Relaxed point defects in Pb2Ti3O8 (C2/m)

Each is one defect in a periodic cell, named by the atoms that it adds and removes. Nearby atoms may have rearranged, and its site needn't be the most stable one. Unless it was free, the lattice is the bulk crystal's, which may come from another functional.

Al in place of one Ti atom (AlO40Pb10Ti14, charge -1), loosely relaxed in r2SCAN+rVV10:
65
Lattice="-7.8605 -2.9997 4.7954 2.5994 -2.9997 9.6758 -6.1068 8.9991 -0.0283" pbc="T T T"
O -1.255 1.33 0.498
O -5.73 2.997 1.894
O -5.704 5.991 2.206
Ti -6.952 7.466 2.323
Ti -6.987 4.57 2.385
O -8.243 6.01 2.524
O -2.137 2.986 2.554
O -2.116 -0.004 2.892
Pb -3.985 2.991 4.02
Pb -10.128 6.008 3.975
O -6.591 -1.669 4.296
O -0.415 -1.359 4.292
O -6.561 1.641 4.272
O -6.556 4.367 4.273
Ti -1.707 -0.007 4.807
Ti -7.864 3.003 4.788
Al -13.958 5.999 4.769
O -3.029 -1.366 5.332
O -3.015 1.369 5.337
O -9.152 1.638 5.311
O -9.165 4.369 5.306
O -3.079 4.643 5.356
Pb -11.732 3.032 5.53
Pb -5.626 -0.029 5.571
Pb -5.588 5.998 5.615
O -7.484 -3.003 6.681
O -1.368 -0.006 6.747
O -7.495 3.007 6.719
O -7.464 0.011 7.031
O -7.473 5.995 7.043
Ti -8.712 -1.47 7.147
Ti -2.63 -1.552 7.225
Ti -8.74 1.438 7.214
Ti -2.615 1.561 7.225
Ti -8.743 4.554 7.207
Ti -2.649 4.47 7.289
O -3.898 -2.996 7.388
O -3.894 2.992 7.411
O -3.871 -0.009 7.717
O -9.998 3.005 7.688
O -3.872 5.997 7.764
Pb -5.782 -2.997 8.821
Pb 0.374 -0.037 8.901
Pb -5.733 3.031 8.864
O -8.277 -1.645 9.084
O -2.207 -1.37 9.13
O -2.212 1.359 9.125
O -8.345 1.631 9.099
O -8.337 4.369 9.102
Ti -3.504 -0.002 9.648
Ti -9.651 3.007 9.626
O -10.946 4.355 10.149
O -4.76 4.665 10.143
O -4.816 -1.363 10.163
O -4.807 1.364 10.162
Pb -7.376 0.011 10.417
Pb -1.25 -3.006 10.454
O -9.24 3.008 11.539
O -3.125 -3.008 11.903
O -9.224 0.011 11.88
Ti -4.378 -1.565 12.048
Ti -4.407 -4.474 12.115
O -5.653 -2.993 12.233
O -5.636 0.01 12.541
O -10.095 1.673 13.942

Al in place of one Ti atom (AlO40Pb10Ti14, charge +1), loosely relaxed in r2SCAN+rVV10:
65
Lattice="-7.8605 -2.9997 4.7954 2.5994 -2.9997 9.6758 -6.1068 8.9991 -0.0283" pbc="T T T"
O -0.973 1.284 0.64
O -5.617 5.884 2.276
Ti -6.913 4.541 2.404
Ti -6.84 7.403 2.393
O -8.138 6.057 2.549
O -2.05 2.912 2.626
O -1.886 -0.018 2.975
Pb -10.134 6.085 3.887
Pb -3.912 2.915 4.013
O -6.499 -1.609 4.231
O -6.731 1.602 4.206
O -6.627 4.304 4.265
O -0.084 -1.323 4.353
Ti -8.028 3.024 4.731
Al -13.729 6.009 4.823
Ti -1.572 -0.06 4.928
O -2.899 -1.364 5.288
O -2.71 1.43 5.305
O -9.252 1.611 5.3
O -9.314 4.381 5.251
O -3.185 4.634 5.343
Pb -5.644 0.063 5.533
Pb -11.654 2.997 5.511
Pb -5.575 5.882 5.698
O -7.61 3.052 6.691
O -7.139 -3.007 6.851
O -1.329 -0.07 6.852
O -7.385 0.105 7.068
O -7.639 5.966 7.052
Ti -8.617 -1.458 7.24
Ti -2.715 -1.548 7.244
Ti -8.689 1.462 7.199
Ti -8.887 4.563 7.182
Ti -2.522 1.589 7.257
O -4.114 -2.952 7.392
O -3.838 2.984 7.444
O -3.902 0.022 7.638
O -10.134 2.999 7.619
O -3.86 5.995 7.833
Pb -5.959 -2.998 8.805
Pb -5.606 3.189 8.907
Pb 0.369 -0.193 9.022
O -7.871 -1.757 9.133
O -2.387 -1.441 9.143
O -2.231 1.276 9.131
O -8.456 1.713 9.069
O -8.571 4.434 9.075
Ti -9.81 2.991 9.506
Ti -3.625 0.022 9.557
O -5.089 -1.377 10.016
O -11.245 4.394 10.014
O -4.854 1.408 10.118
O -4.43 4.661 10.244
Pb -1.447 -3.047 10.432
Pb -7.259 0.122 10.412
O -9.372 3.088 11.435
O -3.281 -0.086 11.498
O -3.271 -2.987 11.771
O -9.178 0.04 11.938
Ti -4.527 -1.573 12.048
Ti -4.513 -4.473 12.103
Ti -10.448 1.491 12.085
O -5.78 -3.024 12.246
O -5.746 0.023 12.498
O -9.896 1.762 13.887

Al in place of one Ti atom (AlO40Pb10Ti14, atomic moments summing to 0.9 μB), loosely relaxed in r2SCAN+rVV10:
65
Lattice="-7.8605 -2.9997 4.7954 2.5994 -2.9997 9.6758 -6.1068 8.9991 -0.0283" pbc="T T T"
O -1.087 1.303 0.581
O -5.823 2.952 1.859
O -5.652 5.931 2.26
Ti -6.926 4.555 2.399
Ti -6.9 7.433 2.368
O -8.178 6.046 2.533
O -2.089 2.94 2.604
O -1.976 -0.008 2.945
Pb -10.132 6.074 3.926
Pb -3.941 2.922 4.026
O -6.682 1.61 4.227
O -6.526 -1.628 4.258
O -0.214 -1.343 4.338
O -6.619 4.328 4.264
Ti -7.992 3.001 4.74
Al -13.806 6.009 4.811
Ti -1.596 -0.025 4.894
O -2.923 -1.356 5.302
O -2.816 1.414 5.329
O -9.238 1.618 5.296
O -9.27 4.366 5.261
O -3.132 4.615 5.351
Pb -5.632 0.035 5.531
Pb -11.675 3 5.535
Pb -5.587 5.902 5.678
O -7.576 3.026 6.695
O -7.293 -2.993 6.755
O -1.323 -0.037 6.814
O -7.415 0.069 7.04
O -7.554 5.972 7.061
Ti -2.683 -1.56 7.228
Ti -8.672 -1.467 7.203
Ti -8.693 1.454 7.209
Ti -8.823 4.565 7.185
O -3.999 -2.963 7.317
Ti -2.546 1.581 7.258
O -3.845 2.989 7.449
O -3.878 0.009 7.67
O -10.089 3.004 7.65
O -3.853 5.994 7.813
Pb -5.911 -3.006 8.784
Pb -5.65 3.144 8.887
Pb 0.352 -0.153 8.979
O -8.029 -1.703 9.116
O -2.335 -1.43 9.144
O -2.211 1.3 9.136
O -8.415 1.689 9.069
O -8.512 4.427 9.085
Ti -3.591 0.006 9.592
Ti -9.771 2.998 9.55
O -4.997 -1.331 10.1
O -4.83 1.406 10.124
O -11.14 4.331 10.118
O -4.549 4.66 10.2
Pb -1.372 -3.034 10.436
Pb -7.294 0.109 10.415
O -9.31 3.049 11.479
O -3.214 -2.993 11.802
O -9.179 0.029 11.928
Ti -4.472 -1.573 12.04
Ti -4.487 -4.474 12.096
Ti -10.444 1.486 12.095
O -5.743 -3.011 12.24
O -5.714 0.014 12.51
O -9.953 1.729 13.917

Ag in place of one Pb atom (AgO40Pb9Ti15, charge -1), loosely relaxed in r2SCAN+rVV10:
65
Lattice="-7.8605 -2.9997 4.7954 2.5994 -2.9997 9.6758 -6.1068 8.9991 -0.0283" pbc="T T T"
O -1.214 1.367 0.531
O -5.75 3.001 1.873
O -5.702 5.981 2.224
Ti -6.984 4.55 2.382
Ti -6.944 7.448 2.393
O -8.227 6.012 2.539
O -2.116 2.987 2.58
O -2.101 0.009 2.888
Pb -3.997 3.001 4.005
Pb -10.122 5.99 3.964
O -6.483 -1.652 4.268
O -0.458 -1.36 4.313
O -6.539 1.654 4.258
O -6.558 4.374 4.274
Ti -7.768 -2.985 4.825
Ti -1.755 0.013 4.834
Ti -7.841 2.985 4.802
O -3.083 -1.346 5.323
O -3.06 1.371 5.333
O -9.145 1.624 5.309
O -9.173 4.347 5.3
O -3.072 4.636 5.343
Pb -5.59 0.009 5.605
Pb -11.706 2.969 5.579
Pb -5.586 6.044 5.589
O -7.483 2.997 6.716
O -7.417 -3.001 6.767
O -1.389 0.002 6.751
O -7.492 6.008 7.021
O -7.444 0.014 7.071
Ti -2.687 -1.58 7.22
Ti -8.703 -1.448 7.228
Ti -8.707 1.451 7.232
Ti -2.607 4.437 7.227
Ti -8.786 4.587 7.185
O -3.921 -3.001 7.35
Ti -2.613 1.546 7.263
O -3.885 3.006 7.424
O -3.902 0.011 7.703
O -9.997 2.987 7.678
O -3.856 5.999 7.748
Ag -5.836 -3.006 8.734
Pb 0.356 -0.029 8.917
Pb -5.745 3.05 8.854
O -8.298 -1.65 9.108
O -2.265 -1.385 9.119
O -2.227 1.347 9.124
O -8.323 1.653 9.102
O -8.357 4.386 9.09
Ti -3.592 -0.056 9.634
Ti -9.671 3.043 9.599
O -10.963 4.36 10.148
O -4.875 -1.358 10.171
O -4.839 1.372 10.153
O -4.73 4.642 10.177
Pb -1.293 -2.995 10.426
Pb -7.321 -0.017 10.388
O -9.241 2.998 11.524
O -3.136 -2.994 11.845
O -9.214 -0.006 11.853
Ti -4.41 -4.456 12.015
Ti -4.415 -1.562 12.027
O -5.651 -3.008 12.3
O -5.643 0.008 12.543
O -10.004 1.63 13.918

Ag in place of one Pb atom (AgO40Pb9Ti15, charge +1), loosely relaxed in r2SCAN+rVV10:
65
Lattice="-7.8605 -2.9997 4.7954 2.5994 -2.9997 9.6758 -6.1068 8.9991 -0.0283" pbc="T T T"
O -1.193 1.365 0.589
O -5.668 5.928 2.192
Ti -6.957 4.548 2.412
Ti -6.852 7.448 2.351
O -2.022 2.926 2.697
O -8.145 6.055 2.655
O -1.91 0 2.984
Pb -3.956 2.937 3.982
Pb -10.075 6.054 3.963
O -6.558 -1.608 4.241
O -6.645 1.6 4.249
O -6.558 4.293 4.239
O -0.041 -1.274 4.383
Ti -7.924 2.981 4.81
Ti -13.852 5.984 4.779
Ti -1.646 0.016 4.92
O -2.823 -1.391 5.274
O -2.837 1.412 5.298
O -9.21 1.621 5.338
O -9.203 4.371 5.258
O -3.157 4.648 5.311
Pb -11.665 2.982 5.543
Pb -5.606 0.018 5.577
Pb -5.554 5.865 5.691
O -7.354 -3.017 6.714
O -7.523 3.009 6.707
O -1.326 0.025 6.833
O -7.393 0.057 7.046
O -7.506 5.976 7.112
Ti -2.657 -1.598 7.244
Ti -8.602 -1.468 7.179
Ti -8.699 1.453 7.238
Ti -2.642 4.445 7.211
Ti -8.865 4.613 7.179
O -3.931 -2.948 7.254
Ti -2.579 1.556 7.29
O -3.9 2.991 7.384
O -3.906 0.018 7.644
O -10.064 2.997 7.634
O -3.927 5.983 7.758
Pb -5.749 3.077 8.816
Pb 0.312 -0.064 8.95
O -2.362 -1.406 9.147
O -8.388 1.737 9.103
O -8.501 4.438 9.098
O -7.894 -1.743 9.177
O -2.323 1.323 9.154
Ag -6.318 -3.01 9.51
Ti -9.753 3.055 9.53
Ti -3.693 -0.043 9.56
O -5.061 -1.43 10.111
O -4.942 1.345 10.14
O -11.163 4.43 10.105
O -4.696 4.61 10.218
Pb -1.395 -3.006 10.441
Pb -7.27 0.132 10.484
O -3.269 -0.077 11.498
O -9.368 3.068 11.467
O -3.228 -2.997 11.826
O -9.23 0.031 11.914
Ti -4.475 -4.439 12.05
Ti -4.487 -1.547 12.071
O -5.75 -3.009 12.28
O -5.713 -0.001 12.539
O -10.004 1.667 13.88

Ag in place of one Pb atom (AgO40Pb9Ti15, atomic moments summing to 1 μB), loosely relaxed in r2SCAN+rVV10:
65
Lattice="-7.8605 -2.9997 4.7954 2.5994 -2.9997 9.6758 -6.1068 8.9991 -0.0283" pbc="T T T"
O -1.201 1.371 0.566
O -5.822 2.956 1.847
O -5.683 5.943 2.204
Ti -6.963 4.55 2.401
Ti -6.889 7.45 2.385
O -8.181 6.044 2.614
O -2.06 2.947 2.655
O -1.996 0.005 2.939
Pb -3.964 2.955 3.999
Pb -10.101 6.034 3.967
O -6.529 -1.622 4.254
O -0.205 -1.313 4.347
O -6.61 1.615 4.253
O -6.573 4.324 4.251
Ti -7.913 2.977 4.808
Ti -13.862 5.991 4.8
Ti -1.691 0.022 4.885
O -2.921 -1.366 5.292
O -2.911 1.399 5.313
O -9.194 1.62 5.327
O -9.201 4.359 5.277
O -3.113 4.633 5.328
Pb -5.59 0.01 5.586
Pb -11.681 2.969 5.56
Pb -5.59 5.913 5.652
O -7.385 -3.009 6.731
O -7.512 3 6.71
O -1.347 0.015 6.799
O -7.408 0.045 7.046
O -7.506 5.987 7.08
Ti -2.677 -1.594 7.242
Ti -8.642 -1.465 7.202
Ti -8.692 1.453 7.248
Ti -2.628 4.449 7.221
Ti -8.847 4.6 7.188
O -3.928 -2.97 7.299
Ti -2.576 1.556 7.302
O -3.887 2.998 7.41
O -3.905 0.021 7.67
O -10.046 2.994 7.656
O -3.892 5.988 7.757
Pb -5.748 3.067 8.836
Pb 0.33 -0.051 8.937
O -8.051 -1.702 9.136
O -2.323 -1.4 9.138
O -2.275 1.33 9.147
O -8.368 1.705 9.101
O -8.445 4.42 9.098
Ag -6.287 -3.011 9.4
Ti -3.682 -0.061 9.588
Ti -9.742 3.067 9.56
O -4.983 -1.386 10.134
O -4.896 1.364 10.142
O -11.08 4.387 10.129
O -4.708 4.617 10.206
Pb -1.347 -3.001 10.437
Pb -7.313 0.099 10.444
O -9.311 3.043 11.494
O -3.185 -2.994 11.833
O -9.217 0.02 11.901
Ti -4.44 -4.446 12.047
Ti -4.451 -1.546 12.061
O -5.714 -3.009 12.267
O -5.688 -0.009 12.543
O -10.002 1.654 13.904

Sc in place of one Ti atom (O40Pb10ScTi14, charge -1), loosely relaxed in r2SCAN+rVV10:
65
Lattice="-7.8605 -2.9997 4.7954 2.5994 -2.9997 9.6758 -6.1068 8.9991 -0.0283" pbc="T T T"
O -1.4 1.425 0.581
O -5.722 2.999 1.893
O -5.732 6.009 2.238
Ti -0.913 1.55 2.424
Ti -6.996 4.564 2.39
Ti -7.013 7.449 2.39
O -2.153 3.042 2.641
O -8.26 5.962 2.603
O -2.181 -0.004 2.925
Pb -4.017 3.009 4.032
Pb -10.161 5.997 3.996
O -6.453 -1.57 4.205
O -0.502 -1.374 4.349
O -6.569 1.628 4.26
O -6.553 4.345 4.282
Ti -1.775 -0.01 4.841
Ti -7.868 2.994 4.782
Sc -13.957 6 4.765
O -9.165 1.631 5.316
O -9.174 4.35 5.31
O -2.993 4.628 5.302
O -3.113 -1.35 5.369
O -3.109 1.347 5.356
Pb -5.594 0.026 5.607
Pb -11.716 2.981 5.586
Pb -5.602 6.001 5.589
O -7.472 3.003 6.702
O -7.544 -2.999 6.837
O -1.398 -0.005 6.757
O -7.487 -0.019 7.049
O -7.471 6.011 7.012
Ti -2.648 -1.551 7.24
Ti -8.726 1.434 7.211
Ti -2.633 1.566 7.227
Ti -8.724 4.552 7.192
O -3.898 -3.011 7.424
O -3.876 3.02 7.39
O -3.814 5.999 7.601
O -3.894 -0.005 7.734
O -9.966 3.007 7.682
Pb -5.767 -3.004 8.847
Pb -5.766 2.97 8.829
Pb 0.358 0.018 8.853
O -8.367 -1.631 9.139
O -2.191 -1.352 9.124
O -2.199 1.368 9.12
O -8.254 1.656 9.081
O -8.254 4.353 9.067
Ti -9.587 3.013 9.595
Ti -3.496 0.002 9.652
O -10.865 4.372 10.088
O -4.815 -1.344 10.153
O -4.793 1.372 10.174
O -4.902 4.572 10.229
Pb -1.207 -2.989 10.441
Pb -7.342 -0.004 10.4
O -9.179 3.007 11.511
O -3.099 -2.96 11.828
O -9.208 -0.045 11.796
Ti -4.344 -4.447 12.043
Ti -4.366 -1.568 12.044
Ti -10.454 1.449 12.013
O -5.631 -3.01 12.198
O -5.642 0 12.541
O -9.952 1.575 13.857

Sc in place of one Ti atom (O40Pb10ScTi14, charge +1), loosely relaxed in r2SCAN+rVV10:
65
Lattice="-7.8605 -2.9997 4.7954 2.5994 -2.9997 9.6758 -6.1068 8.9991 -0.0283" pbc="T T T"
O -5.708 2.919 1.994
O -5.682 5.99 2.26
Sc -0.982 1.557 2.359
Ti -6.894 4.568 2.401
Ti -6.944 7.45 2.383
O -2.314 3.12 2.582
O -8.209 5.957 2.571
O -2.106 -0.126 3.055
Pb -9.998 6.177 4.015
Pb -3.994 2.869 4.118
O -6.836 -1.57 4.276
O -0.215 -1.341 4.272
O -6.755 1.577 4.285
O -6.6 4.278 4.266
Ti -8.003 3.029 4.713
Ti -1.457 -0.017 4.885
O -9.445 1.656 5.156
O -9.228 4.432 5.264
O -3.123 4.621 5.322
O -2.747 -1.386 5.448
O -2.781 1.32 5.46
Pb -5.776 -0.009 5.56
Pb -11.611 3.117 5.582
Pb -5.526 5.915 5.59
O -7.568 -3.042 6.585
O -7.624 2.987 6.636
O -1.043 -0.036 6.91
O -7.566 0.154 6.911
O -7.379 5.91 7.105
Ti -8.871 1.464 7.215
Ti -8.687 4.551 7.221
Ti -2.5 -1.609 7.282
Ti -2.524 1.558 7.278
O -3.797 -2.933 7.44
O -3.793 2.924 7.469
O -3.992 5.956 7.64
O -10.088 3.105 7.664
O -3.652 -0.003 7.793
Pb -5.8 -2.945 8.743
Pb -5.694 2.911 8.808
Pb 0.142 0.006 8.861
O -8.473 1.653 9.049
O -8.146 -1.624 9.147
O -8.363 4.343 9.105
O -1.875 -1.324 9.2
O -1.76 1.24 9.157
Ti -3.654 5.939 9.532
Ti -9.751 3.063 9.569
Ti -3.374 -0.068 9.743
O 0.943 -1.645 9.979
O -4.69 -1.365 10.113
O -4.497 1.416 10.11
O -11.078 4.378 10.11
O -4.94 4.603 10.158
Pb -7.35 0.11 10.373
Pb -1.248 -3.108 10.547
O -9.345 3.062 11.523
O -3.303 -3.033 11.918
O -9.131 0.082 11.869
Ti -10.417 1.465 11.992
Ti -4.561 -4.425 12.052
Ti -4.485 -1.547 12.075
O -5.892 -2.958 12.232
O -5.681 0.015 12.461
O -10.155 1.699 13.872

Sc in place of one Ti atom (O40Pb10ScTi14, atomic moments summing to 0.9 μB), loosely relaxed in r2SCAN+rVV10:
65
Lattice="-7.8605 -2.9997 4.7954 2.5994 -2.9997 9.6758 -6.1068 8.9991 -0.0283" pbc="T T T"
O -1.56 1.284 0.359
O -5.713 2.959 1.948
O -5.685 5.984 2.236
Sc -0.935 1.559 2.376
Ti -6.921 4.57 2.392
Ti -6.947 7.45 2.387
O -2.277 3.125 2.569
O -8.222 5.969 2.584
O -2.109 -0.118 3.012
Pb -10.047 6.133 4.004
Pb -4.004 2.91 4.077
O -6.776 -1.58 4.271
O -0.283 -1.359 4.291
O -6.703 1.592 4.279
O -6.571 4.309 4.265
Ti -7.949 3.027 4.742
Ti -1.545 -0.01 4.885
O -9.351 1.716 5.239
O -9.193 4.44 5.27
O -3.104 4.633 5.31
O -2.854 -1.383 5.412
O -2.874 1.34 5.405
Pb -5.696 0.001 5.548
Pb -11.657 3.112 5.572
Pb -5.543 5.935 5.604
O -7.527 -3.066 6.612
O -7.562 3.028 6.661
O -1.191 -0.015 6.848
O -7.503 0.156 6.922
O -7.41 5.967 7.093
Ti -8.83 1.456 7.185
Ti -8.701 4.565 7.209
Ti -2.557 -1.58 7.267
Ti -2.581 1.559 7.258
O -3.835 -2.946 7.423
O -3.845 2.955 7.424
O -10.05 3.098 7.668
O -3.96 5.959 7.654
O -3.751 0.011 7.759
Pb -5.79 -2.955 8.775
Pb -5.737 2.918 8.806
Pb 0.22 0.024 8.861
O -8.42 1.663 9.052
O -8.344 4.36 9.098
O -8.179 -1.643 9.173
O -2.008 -1.334 9.184
O -1.966 1.313 9.156
Ti -9.703 3.041 9.575
Ti -3.648 5.956 9.562
Ti -3.405 -0.016 9.702
O -4.733 -1.35 10.123
O -4.636 1.397 10.135
O -11.027 4.372 10.11
O -4.903 4.584 10.153
Pb -7.351 0.094 10.388
Pb -1.253 -3.079 10.535
O -9.311 3.038 11.523
O -3.232 -3.018 11.918
O -9.167 0.048 11.86
Ti -4.487 -4.427 12.05
Ti -10.436 1.46 12.005
Ti -4.465 -1.549 12.05
O -5.783 -2.97 12.161
O -5.664 0.013 12.488
O -10.137 1.673 13.871

Y in place of one Ti atom (O40Pb10Ti14Y, charge -1), loosely relaxed in r2SCAN+rVV10:
65
Lattice="-7.8605 -2.9997 4.7954 2.5994 -2.9997 9.6758 -6.1068 8.9991 -0.0283" pbc="T T T"
O -5.734 2.969 1.901
O -5.711 5.937 2.188
Ti -6.975 4.537 2.372
Ti -6.984 7.4 2.381
O -2.244 3.274 2.564
O -8.257 5.935 2.57
O -2.142 -0.19 2.994
Pb -4.003 3.01 4.034
Pb -10.104 6.066 3.992
O -6.666 -1.652 4.295
O -0.372 -1.435 4.314
O -6.599 1.642 4.274
O -6.535 4.346 4.251
Ti -7.884 3.037 4.775
Ti -1.644 -0.07 4.887
O -2.974 1.334 5.325
O -9.176 1.728 5.301
O -9.161 4.441 5.29
O -3.029 4.654 5.299
O -2.993 -1.398 5.396
Pb -5.6 0.025 5.542
Pb -11.719 3.028 5.559
Pb -5.585 5.935 5.626
O -7.459 -3.212 6.609
O -7.481 3.131 6.694
O -1.358 -0.028 6.819
O -7.353 0.304 7.022
O -7.442 6.036 7.081
Y -8.709 -1.412 7.19
Ti -2.634 1.548 7.209
Ti -8.748 1.56 7.202
Ti -2.606 4.428 7.183
Ti -8.731 4.603 7.196
Ti -2.626 -1.551 7.269
O -3.896 2.985 7.326
O -3.891 -2.965 7.425
O -3.887 5.933 7.649
O -3.883 0.006 7.722
O -9.985 3.139 7.702
Pb -5.777 -3.028 8.846
Pb 0.308 0.05 8.849
Pb -5.793 2.924 8.779
O -2.224 1.381 9.132
O -8.316 1.715 9.111
O -8.277 4.405 9.116
O -2.187 -1.346 9.173
O -8.178 -1.734 9.324
Ti -3.499 0.002 9.65
Ti -9.592 3.061 9.625
Ti -3.612 5.903 9.573
O 1.162 -1.762 9.955
O -4.895 4.552 10.148
O -4.827 -1.367 10.162
O -4.807 1.347 10.157
O -10.941 4.376 10.154
Pb -1.233 -3 10.482
Pb -7.32 0.059 10.463
O -9.239 3.021 11.547
O -3.147 -3.014 11.933
O -9.21 -0.023 11.854
Ti -4.411 -4.446 12.091
Ti -4.401 -1.564 12.055
O -5.68 -3.001 12.209
O -5.656 -0.007 12.534
O -10.09 1.595 13.858

Y in place of one Ti atom (O40Pb10Ti14Y, charge +1), loosely relaxed in r2SCAN+rVV10:
65
Lattice="-7.8605 -2.9997 4.7954 2.5994 -2.9997 9.6758 -6.1068 8.9991 -0.0283" pbc="T T T"
O -5.711 2.89 1.997
Y -0.964 1.564 2.337
O -5.672 5.937 2.276
Ti -6.895 4.534 2.403
Ti -6.937 7.396 2.405
O -2.349 3.255 2.576
O -8.213 5.911 2.567
O -2.099 -0.223 3.096
Pb -10.001 6.183 4.004
Pb -4.005 2.895 4.121
O -6.899 -1.586 4.334
O -0.205 -1.4 4.298
O -6.758 1.578 4.296
O -6.601 4.26 4.267
Ti -8.022 3.024 4.714
Ti -1.44 -0.074 4.924
O -9.429 1.662 5.149
O -9.239 4.441 5.26
O -3.1 4.624 5.317
O -2.764 1.304 5.445
O -2.765 -1.4 5.468
Pb -5.74 0.009 5.551
Pb -11.609 3.093 5.603
Pb -5.536 5.871 5.614
O -7.52 -3.177 6.572
O -7.619 3.036 6.637
O -1.055 -0.069 6.928
O -7.489 0.283 6.96
O -7.386 5.926 7.114
Ti -8.699 4.577 7.214
Ti -2.52 -1.605 7.305
Ti -8.851 1.55 7.251
Ti -2.521 1.545 7.265
O -3.813 -2.93 7.449
O -3.784 2.912 7.447
O -3.972 5.904 7.638
O -10.077 3.15 7.688
O -3.667 0.002 7.793
Pb -5.808 -2.982 8.769
Pb 0.129 0.013 8.848
Pb -5.697 2.883 8.793
O -8.461 1.688 9.08
O -8.353 4.368 9.116
O -8.089 -1.688 9.247
O -1.918 -1.341 9.216
O -1.747 1.225 9.153
Ti -3.639 5.838 9.516
Ti -9.727 3.102 9.601
Ti -3.387 -0.093 9.745
O 0.864 -1.698 9.881
O -4.706 -1.382 10.127
O -4.492 1.404 10.107
O -11.081 4.374 10.151
O -4.961 4.573 10.162
Pb -7.312 0.106 10.396
Pb -1.254 -3.115 10.552
O -9.333 3.06 11.543
O -9.118 0.057 11.854
O -3.312 -3.061 11.97
Ti -10.397 1.444 11.962
Ti -4.581 -4.437 12.1
Ti -4.483 -1.566 12.09
O -5.899 -2.97 12.245
O -5.688 -0.006 12.463
O -10.13 1.65 13.859

Y in place of one Ti atom (O40Pb10Ti14Y, atomic moments summing to 0.9 μB), loosely relaxed in r2SCAN+rVV10:
65
Lattice="-7.8605 -2.9997 4.7954 2.5994 -2.9997 9.6758 -6.1068 8.9991 -0.0283" pbc="T T T"
O -5.71 2.919 1.965
O -5.679 5.932 2.25
Ti -6.913 4.533 2.403
Ti -6.949 7.399 2.407
O -2.31 3.252 2.565
O -8.221 5.913 2.593
O -2.112 -0.224 3.067
Pb -10.031 6.151 4.006
Pb -4.003 2.926 4.091
O -6.853 -1.597 4.325
O -0.253 -1.413 4.312
O -6.717 1.587 4.291
O -6.561 4.28 4.265
Ti -7.978 3.027 4.738
Ti -1.507 -0.074 4.933
O -9.347 1.732 5.243
O -9.197 4.457 5.269
O -3.077 4.625 5.309
O -2.843 -1.404 5.447
O -2.828 1.319 5.4
Pb -5.692 0.01 5.533
Pb -11.653 3.087 5.591
Pb -5.545 5.886 5.626
O -7.498 -3.195 6.586
O -7.562 3.074 6.662
O -1.18 -0.057 6.88
O -7.445 0.287 6.959
O -7.403 5.967 7.111
Y -8.778 -1.438 7.168
Ti -8.82 1.555 7.217
Ti -8.698 4.587 7.213
Ti -2.561 -1.584 7.303
Ti -2.567 1.541 7.256
O -3.837 -2.944 7.441
O -3.826 2.931 7.404
O -3.943 5.909 7.641
O -10.046 3.143 7.69
O -3.748 0.002 7.769
Pb -5.791 -2.998 8.806
Pb -5.731 2.88 8.783
Pb 0.187 0.006 8.865
O -8.412 1.684 9.079
O -8.326 4.371 9.114
O -2.018 -1.356 9.213
O -1.957 1.292 9.163
O -8.104 -1.709 9.282
Ti -3.661 5.857 9.536
Ti -9.683 3.069 9.601
Ti -3.408 -0.045 9.721
O 0.953 -1.808 9.944
O -4.736 -1.374 10.137
O -4.621 1.377 10.135
O -11.028 4.36 10.145
O -4.927 4.527 10.161
Pb -7.312 0.088 10.426
Pb -1.243 -3.098 10.543
O -9.296 3.031 11.542
O -9.145 0.026 11.864
O -3.24 -3.051 11.974
Ti -10.408 1.439 11.978
Ti -4.518 -4.439 12.093
Ti -4.457 -1.574 12.069
O -5.795 -2.986 12.173
O -5.674 -0.012 12.492
O -10.123 1.637 13.858

N in place of one O atom (NO39Pb10Ti15, charge +1), loosely relaxed in r2SCAN+rVV10:
65
Lattice="-7.8605 -2.9997 4.7954 2.5994 -2.9997 9.6758 -6.1068 8.9991 -0.0283" pbc="T T T"
O -1.449 1.296 0.526
O -5.676 2.988 1.924
O -5.677 5.993 2.22
Ti -6.965 7.408 2.301
Ti -1.036 1.517 2.398
Ti -6.935 4.548 2.421
O -2.285 3.041 2.472
O -8.203 5.967 2.602
O -2.166 -0.153 2.901
Pb -10.131 6 3.949
Pb -4.069 2.996 4.015
O -6.629 -1.598 4.299
O -0.322 -1.358 4.298
O -6.578 1.602 4.286
O -6.5 4.321 4.295
N -1.079 1.602 4.505
Ti -1.712 -0.256 4.797
Ti -7.87 3.001 4.805
O -2.407 1.633 5.122
O -9.162 1.632 5.3
O -9.16 4.369 5.293
O -3.095 4.651 5.343
O -3.194 -1.307 5.378
Pb -11.651 3.053 5.59
Pb -5.539 5.962 5.65
Pb -5.722 -0.021 5.674
O -7.562 -2.954 6.736
O -7.51 2.982 6.724
O -1.379 -0.07 6.756
O -7.504 5.999 7.005
O -7.584 -0.096 7.115
Ti -8.836 1.425 7.196
Ti -2.615 4.436 7.218
Ti -8.729 4.552 7.196
Ti -2.649 -1.561 7.291
Ti -2.45 1.533 7.338
O -3.807 2.9 7.315
O -3.917 -3.015 7.44
O -3.814 0.075 7.734
O -10.025 2.984 7.679
O -3.901 5.993 7.715
Pb -5.714 2.927 8.775
Pb -5.735 -2.975 8.856
Pb 0.331 -0.014 8.861
O -2.177 -1.369 9.128
O -2.067 1.354 9.134
O -8.356 1.634 9.091
O -8.316 4.333 9.073
Ti 2.583 -2.981 9.65
Ti -9.62 2.993 9.6
Ti -3.495 -0.006 9.692
O -10.943 4.381 10.114
O -4.804 4.579 10.147
O -4.745 -1.347 10.158
O -4.704 1.395 10.169
Pb -7.397 0.01 10.394
Pb -1.251 -3.052 10.451
O -9.262 3.011 11.529
O -3.125 -3.019 11.904
O -9.122 0.072 11.942
Ti -4.397 -4.423 12.028
Ti -4.381 -1.552 12.085
O -5.648 -2.984 12.184
O -5.599 0.003 12.54
O -10.105 1.662 13.929
